Relaxed crystal structures

PbNi2V2O8 (I41cd), relaxed in r2SCANh:
{"group": "I4_1cd", "cell": {"a": 12.223, "c": 8.33}, "sites": [["Pb", "8a", 0, 0, 0], ["Ni", "16b", 0.1677, 0.172, 0.3269], ["V", "16b", 0.0796, 0.2618, 0.9577], ["O", "16b", 0.0025, 0.1749, 0.356], ["O", "16b", 0.0054, 0.3503, 0.5569], ["O", "16b", 0.158, 0.1842, 0.0861], ["O", "16b", 0.162, 0.3289, 0.8214]]}

BaPr3Ni2O8 (Amm2), relaxed in r2SCAN+U:
{"group": "Amm2", "cell": {"a": 5.437, "b": 5.399, "c": 12.762}, "sites": [["Ba", "2a", 0, 0, 0], ["Pr", "2a", 0, 0, 0.2803], ["Pr", "2b", 0.5, 0, 0.5091], ["Pr", "2b", 0.5, 0, 0.7838], ["Ni", "2a", 0, 0, 0.6424], ["Ni", "2b", 0.5, 0, 0.1421], ["O", "2a", 0, 0, 0.4691], ["O", "2a", 0, 0, 0.8022], ["O", "2b", 0.5, 0, 0.3248], ["O", "2b", 0.5, 0, 0.9707], ["O", "8f", 0.2627, 0.2486, 0.6515]]}

Na6Ni3MnSb2O12 (P2), relaxed in r2SCAN+U:
{"group": "P2", "cell": {"a": 5.354, "b": 9.271, "c": 5.627, "beta": 108.5}, "sites": [["Na", "1a", 0, 0, 0], ["Na", "1a", 0, 0.3206, 0], ["Na", "1a", 0, 0.649, 0], ["Na", "1c", 0.5, 0.1487, 0], ["Na", "1c", 0.5, 0.4955, 0], ["Na", "1c", 0.5, 0.8271, 0], ["Ni", "1b", 0, 0.1576, 0.5], ["Ni", "1b", 0, 0.4888, 0.5], ["Ni", "1d", 0.5, 0.9911, 0.5], ["Mn", "1d", 0.5, 0.6575, 0.5], ["Sb", "1b", 0, 0.8269, 0.5], ["Sb", "1d", 0.5, 0.3208, 0.5], ["O", "2e", 0.2186, 0.6672, 0.709], ["O", "2e", 0.2286, 0.9843, 0.7039], ["O", "2e", 0.2423, 0.8295, 0.2919], ["O", "2e", 0.2514, 0.3231, 0.7035], ["O", "2e", 0.2694, 0.4759, 0.2916], ["O", "2e", 0.2734, 0.1634, 0.296]]}

CdNi2TeO6 (R3), relaxed in r2SCAN+U:
{"group": "R3", "cell": {"a": 5.247, "c": 14.23}, "sites": [["Cd", "3a", 0, 0, 0], ["Ni", "3a", 0, 0, 0.2085], ["Ni", "3a", 0, 0, 0.7198], ["Te", "3a", 0, 0, 0.5203], ["O", "9b", 0.0176, 0.3385, 0.1212], ["O", "9b", 0.0691, 0.7016, 0.2766]]}

SrNd3Ni2O8 (Amm2), relaxed in r2SCAN+U:
{"group": "Amm2", "cell": {"a": 5.35, "b": 5.329, "c": 12.513}, "sites": [["Sr", "2a", 0, 0, 0], ["Nd", "2a", 0, 0, 0.2792], ["Nd", "2b", 0.5, 0, 0.5062], ["Nd", "2b", 0.5, 0, 0.7819], ["Ni", "2a", 0, 0, 0.6393], ["Ni", "2b", 0.5, 0, 0.1385], ["O", "2a", 0, 0, 0.4676], ["O", "2a", 0, 0, 0.8066], ["O", "2b", 0.5, 0, 0.3214], ["O", "2b", 0.5, 0, 0.9678], ["O", "8f", 0.2593, 0.2492, 0.1469]]}

Li5Ni5Sn2O12 (C2), relaxed in r2SCAN+U:
{"group": "C2", "cell": {"a": 5.155, "b": 8.952, "c": 9.855, "beta": 100.76}, "sites": [["Li", "2a", 0, 0, 0], ["Li", "4c", 0.2482, 0.4755, 0.2511], ["Li", "4c", 0.2485, 0.8381, 0.2456], ["Ni", "2a", 0, 0.3352, 0], ["Ni", "2b", 0, 0.4912, 0.5], ["Ni", "2b", 0, 0.8249, 0.5], ["Ni", "4c", 0.2489, 0.1599, 0.2474], ["Sn", "2a", 0, 0.668, 0], ["Sn", "2b", 0, 0.1581, 0.5], ["O", "4c", 0.1081, 0.4962, 0.8831], ["O", "4c", 0.113, 0.1817, 0.886], ["O", "4c", 0.123, 0.6571, 0.38], ["O", "4c", 0.1259, -0.0018, 0.3767], ["O", "4c", 0.1248, 0.8208, 0.8735], ["O", "4c", 0.1282, 0.3199, 0.3798]]}

Li2NiSiO4 (Pmn21), relaxed in r2SCAN+U:
{"group": "Pmn2_1", "cell": {"a": 6.278, "b": 5.274, "c": 4.833}, "sites": [["Li", "4b", 0.2502, 0.1727, 0], ["Ni", "2a", 0, 0.3165, 0.4957], ["Si", "2a", 0, 0.6668, 0.0116], ["O", "2a", 0, 0.3717, 0.9044], ["O", "2a", 0, 0.6661, 0.3503], ["O", "4b", 0.2137, 0.8149, 0.9046]]}
